Relaxed structures from a DFT study of a single Cu adatom on Cu(100) with In in a quarter of its top layer

They can include metastable forms and reference structures, such as a clean host or a free molecule. Learned potentials proposed many of the starting structures, and made any amorphous part.

A clean slab (Cu76In4), relaxed in r2SCAN+rVV10 with the first 32 atoms held:
80
Lattice="10.0709 0 0 0 10.0709 0 0 0 22.6" pbc="T T F"
Cu 0 0 2
Cu 2.518 0 2
Cu 5.035 0 2
Cu 7.553 0 2
Cu 0 2.518 2
Cu 2.518 2.518 2
Cu 5.035 2.518 2
Cu 7.553 2.518 2
Cu 0 5.035 2
Cu 2.518 5.035 2
Cu 5.035 5.035 2
Cu 7.553 5.035 2
Cu 0 7.553 2
Cu 2.518 7.553 2
Cu 5.035 7.553 2
Cu 7.553 7.553 2
Cu 1.259 1.259 3.78
Cu 3.776 1.259 3.78
Cu 6.294 1.259 3.78
Cu 8.812 1.259 3.78
Cu 1.259 3.776 3.78
Cu 3.776 3.776 3.78
Cu 6.294 3.776 3.78
Cu 8.812 3.776 3.78
Cu 1.259 6.294 3.78
Cu 3.776 6.294 3.78
Cu 6.294 6.294 3.78
Cu 8.812 6.294 3.78
Cu 1.259 8.812 3.78
Cu 3.776 8.812 3.78
Cu 6.294 8.812 3.78
Cu 8.812 8.812 3.78
Cu 0 0 5.573
Cu 2.518 0 5.572
Cu 5.035 0 5.573
Cu 7.553 0 5.572
Cu 0 2.518 5.572
Cu 2.518 2.518 5.554
Cu 5.035 2.518 5.572
Cu 7.553 2.518 5.554
Cu 0 5.035 5.573
Cu 2.518 5.035 5.572
Cu 5.035 5.035 5.573
Cu 7.553 5.035 5.572
Cu 0 7.553 5.572
Cu 2.518 7.553 5.554
Cu 5.035 7.553 5.572
Cu 7.553 7.553 5.554
Cu 1.258 1.258 7.35
Cu 3.777 1.258 7.35
Cu 6.293 1.258 7.35
Cu 8.813 1.258 7.35
Cu 1.258 3.777 7.35
Cu 3.777 3.777 7.35
Cu 6.293 3.777 7.35
Cu 8.813 3.777 7.35
Cu 1.258 6.293 7.35
Cu 3.777 6.293 7.35
Cu 6.293 6.293 7.35
Cu 8.813 6.293 7.35
Cu 1.258 8.813 7.35
Cu 3.777 8.813 7.35
Cu 6.293 8.813 7.35
Cu 8.813 8.813 7.35
Cu 2.518 0 9.091
Cu 7.553 0 9.091
Cu 0 2.518 9.091
Cu 2.518 2.518 9.113
Cu 5.035 2.518 9.091
Cu 7.553 2.518 9.113
Cu 2.518 5.035 9.091
Cu 7.553 5.035 9.091
Cu 0 7.553 9.091
Cu 2.518 7.553 9.113
Cu 5.035 7.553 9.091
Cu 7.553 7.553 9.113
In 0 0 9.683
In 5.035 0 9.683
In 0 5.035 9.683
In 5.035 5.035 9.683

A clean slab (Cu76In4), relaxed in PBEsol with the first 32 atoms held:
80
Lattice="10.08 0 0 0 10.08 0 0 0 22.6203" pbc="T T F"
Cu 0 0 2.002
Cu 2.52 0 2.002
Cu 5.04 0 2.002
Cu 7.56 0 2.002
Cu 0 2.52 2.002
Cu 2.52 2.52 2.002
Cu 5.04 2.52 2.002
Cu 7.56 2.52 2.002
Cu 0 5.04 2.002
Cu 2.52 5.04 2.002
Cu 5.04 5.04 2.002
Cu 7.56 5.04 2.002
Cu 0 7.56 2.002
Cu 2.52 7.56 2.002
Cu 5.04 7.56 2.002
Cu 7.56 7.56 2.002
Cu 1.26 1.26 3.784
Cu 3.78 1.26 3.784
Cu 6.3 1.26 3.784
Cu 8.82 1.26 3.784
Cu 1.26 3.78 3.784
Cu 3.78 3.78 3.784
Cu 6.3 3.78 3.784
Cu 8.82 3.78 3.784
Cu 1.26 6.3 3.784
Cu 3.78 6.3 3.784
Cu 6.3 6.3 3.784
Cu 8.82 6.3 3.784
Cu 1.26 8.82 3.784
Cu 3.78 8.82 3.784
Cu 6.3 8.82 3.784
Cu 8.82 8.82 3.784
Cu 0 0 5.576
Cu 2.52 0 5.573
Cu 5.04 0 5.576
Cu 7.56 0 5.573
Cu 0 2.52 5.573
Cu 2.52 2.52 5.556
Cu 5.04 2.52 5.573
Cu 7.56 2.52 5.556
Cu 0 5.04 5.576
Cu 2.52 5.04 5.573
Cu 5.04 5.04 5.576
Cu 7.56 5.04 5.573
Cu 0 7.56 5.573
Cu 2.52 7.56 5.556
Cu 5.04 7.56 5.573
Cu 7.56 7.56 5.556
Cu 1.259 1.259 7.351
Cu 3.781 1.259 7.351
Cu 6.299 1.259 7.351
Cu 8.821 1.259 7.351
Cu 1.259 3.781 7.351
Cu 3.781 3.781 7.351
Cu 6.299 3.781 7.351
Cu 8.821 3.781 7.351
Cu 1.259 6.299 7.351
Cu 3.781 6.299 7.351
Cu 6.299 6.299 7.351
Cu 8.821 6.299 7.351
Cu 1.259 8.821 7.351
Cu 3.781 8.821 7.351
Cu 6.299 8.821 7.351
Cu 8.821 8.821 7.351
Cu 2.52 0 9.091
Cu 7.56 0 9.091
Cu 0 2.52 9.091
Cu 2.52 2.52 9.11
Cu 5.04 2.52 9.091
Cu 7.56 2.52 9.11
Cu 2.52 5.04 9.091
Cu 7.56 5.04 9.091
Cu 0 7.56 9.091
Cu 2.52 7.56 9.11
Cu 5.04 7.56 9.091
Cu 7.56 7.56 9.11
In 0 0 9.674
In 5.04 0 9.674
In 0 5.04 9.674
In 5.04 5.04 9.674

A clean slab (Cu76In4), relaxed in RPBE with the first 32 atoms held:
80
Lattice="10.3891 0 0 0 10.3891 0 0 0 23.3142" pbc="T T F"
Cu 0 0 2.063
Cu 2.597 0 2.063
Cu 5.194 0 2.063
Cu 7.792 0 2.063
Cu 0 2.597 2.063
Cu 2.597 2.597 2.063
Cu 5.194 2.597 2.063
Cu 7.792 2.597 2.063
Cu 0 5.194 2.063
Cu 2.597 5.194 2.063
Cu 5.194 5.194 2.063
Cu 7.792 5.194 2.063
Cu 0 7.792 2.063
Cu 2.597 7.792 2.063
Cu 5.194 7.792 2.063
Cu 7.792 7.792 2.063
Cu 1.299 1.299 3.9
Cu 3.896 1.299 3.9
Cu 6.493 1.299 3.9
Cu 9.09 1.299 3.9
Cu 1.299 3.896 3.9
Cu 3.896 3.896 3.9
Cu 6.493 3.896 3.9
Cu 9.09 3.896 3.9
Cu 1.299 6.493 3.9
Cu 3.896 6.493 3.9
Cu 6.493 6.493 3.9
Cu 9.09 6.493 3.9
Cu 1.299 9.09 3.9
Cu 3.896 9.09 3.9
Cu 6.493 9.09 3.9
Cu 9.09 9.09 3.9
Cu 0 0 5.75
Cu 2.597 0 5.744
Cu 5.194 0 5.75
Cu 7.792 0 5.744
Cu 0 2.597 5.744
Cu 2.597 2.597 5.724
Cu 5.194 2.597 5.744
Cu 7.792 2.597 5.724
Cu 0 5.194 5.75
Cu 2.597 5.194 5.744
Cu 5.194 5.194 5.75
Cu 7.792 5.194 5.744
Cu 0 7.792 5.744
Cu 2.597 7.792 5.724
Cu 5.194 7.792 5.744
Cu 7.792 7.792 5.724
Cu 1.297 1.297 7.578
Cu 3.897 1.297 7.578
Cu 6.492 1.297 7.578
Cu 9.092 1.297 7.578
Cu 1.297 3.897 7.578
Cu 3.897 3.897 7.578
Cu 6.492 3.897 7.578
Cu 9.092 3.897 7.578
Cu 1.297 6.492 7.578
Cu 3.897 6.492 7.578
Cu 6.492 6.492 7.578
Cu 9.092 6.492 7.578
Cu 1.297 9.092 7.578
Cu 3.897 9.092 7.578
Cu 6.492 9.092 7.578
Cu 9.092 9.092 7.578
Cu 2.597 0 9.366
Cu 7.792 0 9.366
Cu 0 2.597 9.366
Cu 2.597 2.597 9.381
Cu 5.194 2.597 9.366
Cu 7.792 2.597 9.381
Cu 2.597 5.194 9.366
Cu 7.792 5.194 9.366
Cu 0 7.792 9.366
Cu 2.597 7.792 9.381
Cu 5.194 7.792 9.366
Cu 7.792 7.792 9.381
In 0 0 10.015
In 5.194 0 10.015
In 0 5.194 10.015
In 5.194 5.194 10.015
